Relaxed surfaces of AlSb (F-43m)

Miller indices refer to the conventional cell with roughly a = 6.2 Å. A slab's termination, or an adsorbate's site, needn't be the most stable one. Unless it was free, the lattice is the bulk crystal's, which may come from another functional.

A (110) slab (7 Al and 7 Sb atoms), relaxed in r2SCAN:
14
Lattice="4.3684 0 0 0 6.1779 0 0 0 27.3853" pbc="T T F"
Sb 2.184 1.648 6.896
Al 0 0.383 7.683
Al 2.184 2.965 9.237
Sb 0 4.517 9.352
Sb 2.184 1.474 11.487
Al 0 6.096 11.527
Al 2.184 2.998 13.693
Sb 0 4.542 13.693
Sb 2.184 1.474 15.898
Al 0 6.096 15.859
Sb 0 4.517 18.034
Al 2.184 2.965 18.148
Al 0 0.383 19.702
Sb 2.184 1.648 20.489

A (100) slab (10 Al and 10 Sb atoms), relaxed in r2SCAN:
20
Lattice="6.1779 0 0 0 6.1779 0 0 0 29.7247" pbc="T T F"
Sb 1.77 1.766 8.553
Sb 4.408 4.411 8.553
Al 0 0 8.79
Al 3.089 0 10.197
Al 0 3.089 10.19
Sb 4.647 1.536 11.774
Sb 1.531 4.642 11.774
Al 0 0 13.331
Al 3.089 3.089 13.305
Sb 1.554 1.544 14.862
Sb 4.624 4.633 14.862
Al 3.089 0 16.42
Al 0 3.089 16.393
Sb 4.647 1.553 17.951
Sb 1.531 4.625 17.951
Al 0 0 19.535
Al 3.089 3.089 19.527
Al 0 3.089 20.934
Sb 1.77 1.322 21.172
Sb 4.408 4.855 21.172

A (331) slab (11 Al and 11 Sb atoms), relaxed in r2SCAN with the first 10 atoms held:
22
Lattice="4.3684 0 0 2.1842 9.5207 0 0 0 28.8073" pbc="T T F"
Sb 2.184 2.505 11.392
Al 4.368 1.002 11.746
Sb 4.368 6.013 12.809
Al 2.184 4.51 13.164
Sb 0 0 14.227
Al 4.368 8.017 14.581
Sb 2.184 3.508 15.644
Al 4.368 2.004 15.998
Sb 4.368 7.015 17.061
Al 2.184 5.512 17.415
Sb 2.184 1.674 6.932
Al 4.368 0.614 7.981
Sb 4.368 5.124 8.291
Al 2.184 3.554 8.868
Sb 2.184 8.467 10.039
Al 4.368 6.892 10.236
Sb 4.368 0.884 18.454
Al 4.368 8.911 18.97
Al 4.368 3.18 19.625
Sb 2.184 4.555 20.015
Al 2.184 7.031 20.984
Sb 4.368 8.331 21.604

A (331) slab (11 Al and 11 Sb atoms), relaxed in r2SCAN with the first 10 atoms held:
22
Lattice="4.3684 0 0 2.1842 9.5207 0 0 0 28.8073" pbc="T T F"
Sb 2.184 2.505 11.392
Al 4.368 1.002 11.746
Sb 4.368 6.013 12.809
Al 2.184 4.51 13.164
Sb 0 0 14.227
Al 4.368 8.017 14.581
Sb 2.184 3.508 15.644
Al 4.368 2.004 15.998
Sb 4.368 7.015 17.061
Al 2.184 5.512 17.415
Sb 2.184 1.64 6.931
Al 4.368 0.601 7.974
Sb 4.368 5.062 8.375
Al 2.184 3.555 8.841
Sb 2.184 8.463 10.044
Al 4.368 6.906 10.24
Sb 4.368 0.886 18.459
Al 4.368 8.908 18.969
Al 4.368 3.15 19.699
Sb 2.184 4.549 20.016
Al 2.184 7.005 21.026
Sb 4.368 8.328 21.606

A (211) slab (24 Al and 24 Sb atoms), relaxed in r2SCAN with the first 20 atoms held:
48
Lattice="8.7368 0 0 0 10.7004 0 0 0 29.4126" pbc="T T F"
Al 2.184 0 12.184
Al 6.553 0 12.184
Sb 2.184 8.025 12.184
Sb 6.553 8.025 12.184
Sb 0 4.458 13.445
Sb 4.368 4.458 13.445
Al 0 7.134 13.445
Al 4.368 7.134 13.445
Sb 2.184 0.892 14.706
Sb 6.553 0.892 14.706
Al 2.184 3.567 14.706
Al 6.553 3.567 14.706
Al 0 0 15.967
Al 4.368 0 15.967
Sb 0 8.025 15.967
Sb 4.368 8.025 15.967
Sb 2.184 4.458 17.228
Sb 6.553 4.458 17.228
Al 2.184 7.134 17.228
Al 6.553 7.134 17.228
Sb 6.553 0.649 6.923
Sb 0.1 7.779 8.142
Sb 4.269 7.779 8.142
Al 4.879 10.214 8.659
Al 8.226 10.214 8.659
Al 6.553 2.235 8.942
Sb 2.184 4.354 9.358
Al 6.553 7.37 9.499
Al 2.184 7.025 9.674
Sb 6.553 4.64 9.839
Sb 4.397 0.959 10.878
Sb 8.709 0.959 10.878
Al 0.128 3.725 10.892
Al 4.24 3.725 10.892
Sb 0.097 0.932 18.49
Sb 4.271 0.932 18.49
Al 4.38 3.645 18.582
Al 8.725 3.645 18.582
Al 6.553 10.581 19.218
Sb 6.553 8.002 19.838
Sb 2.184 8.124 19.758
Al 2.184 0.146 20.059
Al 0.084 6.685 20.42
Al 4.285 6.685 20.42
Sb 4.606 4.243 21.197
Sb 8.5 4.243 21.197
Al 2.184 3.202 21.546
Sb 2.184 0.821 22.519
